Relaxed structures: P63/mmc InSe(0001) on P-3m1 SrMg2Bi2(0001)

4 cells of InSe(0001) on 3 of SrMg2Bi2(0001), with [2-1-10] along [1-100]; the film is strained by +3.2% and +3.2% in the plane and −2.1% along its normal. The learned potential PET-MAD placed the film on the substrate, for up to three pairs of terminations. DFT then relaxed up to 6 Å on each side of the interface, with the rest of the substrate held and the rest of the film rigid, and the same atoms of each slab alone.

The interface (18 Bi, 24 In, 18 Mg, 24 Se and 9 Sr atoms), relaxed in r2SCAN+rVV10:
93
Lattice="0 8.3066 0 -7.1937 -4.1533 0 0 0 60.48" pbc="T T F"
Mg -4.798 -2.765 7.269
Mg -2.4 1.388 7.269
Mg -0.003 5.541 7.269
Bi -2.398 -1.383 7.841
Bi -4.796 2.771 7.841
Bi 0 2.771 7.841
Sr -7.19 -4.151 9.97
Sr -4.792 0.002 9.97
Sr -2.394 4.156 9.97
Bi -4.796 -2.769 11.999
Bi -2.398 1.384 11.999
Bi 0 5.538 11.999
Mg -2.398 -1.384 12.96
Mg -4.796 2.769 12.96
Mg 0 2.769 12.96
Mg -4.796 -2.769 14.95
Mg -2.398 1.384 14.95
Mg 0 5.538 14.95
Bi -2.398 -1.384 15.911
Bi -4.796 2.769 15.911
Bi 0 2.769 15.911
Sr -4.796 0 17.925
Sr 0 0 17.925
Sr -2.398 4.153 17.925
Bi -4.796 -2.769 19.938
Bi -2.398 1.384 19.938
Bi 0 5.538 19.938
Mg -2.398 -1.384 20.899
Mg -4.796 2.769 20.899
Mg 0 2.769 20.899
Mg -4.796 -2.769 22.889
Mg -2.398 1.384 22.889
Mg 0 5.538 22.889
Bi -2.398 -1.384 23.85
Bi -4.796 2.769 23.85
Bi 0 2.769 23.85
Sr -4.796 -0.002 25.835
Sr -2.397 4.151 25.882
Sr 0 8.303 25.885
Bi -4.794 -2.714 27.935
Bi -7.143 1.349 27.938
Bi -2.452 1.356 27.933
Mg -0.055 2.723 28.71
Mg -4.798 2.834 28.714
Mg -2.334 6.888 28.707
Se -4.805 -0.018 31.411
Se -4.792 4.037 31.449
Se -1.285 6.255 31.446
Se -1.116 2.104 31.452
In -3.658 -2.089 32.668
In -7.168 0.033 32.673
In -3.569 2.003 32.67
In -7.192 4.13 32.661
In -3.594 2.039 35.47
In -0.01 4.138 35.471
In -3.621 6.192 35.469
In -0.009 8.276 35.465
Se -4.805 -0.029 36.648
Se -1.208 2.048 36.648
Se -4.805 4.125 36.648
Se -1.208 6.201 36.648
Se -3.606 2.05 39.738
Se -0.009 4.127 39.738
Se -3.606 6.204 39.738
Se -0.009 8.28 39.738
In -4.804 -0.027 40.933
In -1.208 2.05 40.933
In -4.804 4.126 40.933
In -1.208 6.203 40.933
In -4.805 -0.025 43.731
In -1.208 2.052 43.731
In -4.805 4.128 43.731
In -1.208 6.205 43.731
Se -3.606 2.051 44.93
Se -0.009 4.127 44.93
Se -3.606 6.204 44.93
Se -0.009 8.281 44.93
Se -4.805 -0.027 48.02
Se -1.208 2.049 48.02
Se -4.805 4.126 48.02
Se -1.208 6.203 48.02
In -3.607 2.05 49.216
In -0.01 4.127 49.216
In -3.607 6.203 49.216
In -0.01 8.28 49.216
In -3.604 2.047 52.017
In -0.007 4.124 52.017
In -3.604 6.201 52.017
In -0.007 8.277 52.017
Se -4.802 -0.031 53.213
Se -1.206 2.046 53.213
Se -4.802 4.123 53.213
Se -1.206 6.199 53.213

The strained slab of P63/mmc InSe(0001) alone (24 In and 24 Se atoms), relaxed in r2SCAN+rVV10:
48
Lattice="0 8.3066 0 -7.1937 -4.1533 0 0 0 35.84" pbc="T T F"
Se -4.803 -0.022 7.042
Se -1.206 2.055 7.042
Se -4.803 4.131 7.042
Se -1.206 6.208 7.042
In -3.604 2.054 8.24
In -0.007 4.131 8.24
In -3.604 6.208 8.24
In -0.007 8.284 8.24
In -3.607 2.056 11.04
In -0.01 4.133 11.04
In -3.607 6.209 11.04
In -0.01 8.286 11.04
Se -4.806 -0.02 12.232
Se -1.209 2.056 12.232
Se -4.806 4.133 12.232
Se -1.209 6.21 12.232
Se -3.607 2.059 15.323
Se -0.01 4.135 15.323
Se -3.607 6.212 15.323
Se -0.01 8.289 15.323
In -4.805 -0.018 16.518
In -1.209 2.058 16.518
In -4.805 4.135 16.518
In -1.209 6.212 16.518
In -4.806 -0.016 19.316
In -1.209 2.06 19.316
In -4.806 4.137 19.316
In -1.209 6.213 19.316
Se -3.607 2.059 20.514
Se -0.01 4.136 20.514
Se -3.607 6.213 20.514
Se -0.01 8.289 20.514
Se -4.806 -0.019 23.605
Se -1.209 2.058 23.605
Se -4.806 4.134 23.605
Se -1.209 6.211 23.605
In -3.608 2.058 24.8
In -0.011 4.135 24.8
In -3.608 6.212 24.8
In -0.011 8.288 24.8
In -3.604 2.056 27.602
In -0.008 4.132 27.602
In -3.604 6.209 27.602
In -0.008 8.286 27.602
Se -4.803 -0.022 28.798
Se -1.207 2.055 28.798
Se -4.803 4.131 28.798
Se -1.207 6.208 28.798
